Relaxed structures from a DFT study of the gas-phase ligand exchange MoO2Cl2 + Al(CH3)3 → MoO2(CH3)Cl + Al(CH3)2Cl

They can include metastable forms and fragments. Learned potentials proposed many of the starting structures.

A free molecule (1 C, 1 Cl, 3 H, 1 Mo and 2 O atoms, singlet), relaxed in ωB97X-D3(BJ):
8
pbc="F F F"
Mo 0.288 -0.337 -0.871
C -0.234 0.338 1.037
H -1.206 -0.104 1.312
H -0.31 1.437 1.012
H 0.522 0.043 1.781
Cl -1.296 0.29 -2.346
O 0.451 -1.987 -0.737
O 1.784 0.32 -1.188

The products' complex (1 Al, 3 C, 2 Cl, 9 H, 1 Mo and 2 O atoms, singlet), relaxed in ωB97X-D3(BJ):
18
pbc="F F F"
Mo -0.922 -0.621 1.666
Cl -3.166 -0.528 1.511
Cl -1.101 1.443 -0.089
O 0.027 -1.217 0.339
O -0.768 -1.779 2.833
Al 0.157 -0.09 -1.178
C 2.002 0.523 -1.255
H 2.684 -0.28 -1.583
H 2.118 1.359 -1.967
H 2.36 0.88 -0.275
C -0.882 -0.882 -2.616
H -1.886 -1.181 -2.271
H -0.392 -1.78 -3.03
H -1.021 -0.174 -3.45
C 0.098 0.873 2.713
H 0.591 0.483 3.612
H -0.705 1.581 2.988
H 0.806 1.39 2.051

The reactants' complex (1 Al, 3 C, 2 Cl, 9 H, 1 Mo and 2 O atoms, singlet), relaxed in ωB97X-D3(BJ):
18
pbc="F F F"
Mo 0.595 0.956 -1.977
Cl -1.169 2.366 -1.979
Cl 0.888 -0.984 -3.096
O 1.603 1.88 -2.904
O 1.365 0.93 -0.448
Al 0.154 -0.107 0.674
C -0.581 1.186 1.935
H -0.986 2.075 1.421
H -1.405 0.752 2.527
H 0.179 1.538 2.654
C -1.177 -0.538 -0.841
H -1.098 -1.638 -0.818
H -1.5 -0.327 -1.875
H -2.064 -0.228 -0.257
C 1.147 -1.711 1.168
H 1.957 -1.493 1.885
H 0.491 -2.461 1.643
H 1.604 -2.194 0.287

The reactants' complex (1 Al, 3 C, 2 Cl, 9 H, 1 Mo and 2 O atoms, singlet), relaxed in ωB97X-D3(BJ):
18
pbc="F F F"
Mo -1.169 -1.857 -0.595
Cl -2.882 -1.423 0.812
Cl -1.002 -1.502 -2.819
O 0.342 -1.666 0.187
O -1.368 -3.497 -0.663
Al 0.573 0.266 0.3
C -1.19 0.72 -0.67
H -2.121 0.342 -1.123
H -1.568 1.4 0.115
H -0.746 1.321 -1.484
C 0.457 0.674 2.204
H 0.407 1.762 2.383
H 1.332 0.297 2.76
H -0.444 0.23 2.663
C 2.105 0.667 -0.838
H 2.005 0.204 -1.835
H 2.218 1.754 -0.996
H 3.051 0.308 -0.399
